Relaxed surfaces of Sc2CSe (R-3m)

Miller indices refer to the conventional cell with roughly a = 3.5 Å, c = 18.2 Å. A slab's termination, or an adsorbate's site, needn't be the most stable one. Unless it was free, the lattice is the bulk crystal's, which may come from another functional.

A (10-14) slab (6 C, 12 Sc and 6 Se atoms), relaxed in r2SCAN:
24
Lattice="3.5085 0 0 0 7.3461 0 0 0 27.9283" pbc="T T F"
Se 1.754 1.947 7.326
Sc 0 4.153 7.614
C 1.754 5.63 7.821
Sc 0 7.225 7.859
Sc 1.754 5.781 10.026
C 0 0.033 10.162
Se 0 3.642 10.166
Sc 1.754 1.569 10.29
Sc 0 0.131 12.503
C 1.754 1.685 12.689
Se 1.754 5.351 12.71
Sc 0 3.249 12.888
Sc 1.754 1.778 15.04
C 0 3.342 15.24
Se 0 7.022 15.218
Sc 1.754 4.897 15.426
Sc 0 3.458 17.638
Se 1.754 1.385 17.762
C 1.754 4.994 17.767
Sc 0 6.592 17.902
Sc 1.754 5.148 20.069
C 0 6.743 20.107
Sc 1.754 0.874 20.315
Se 0 3.08 20.603
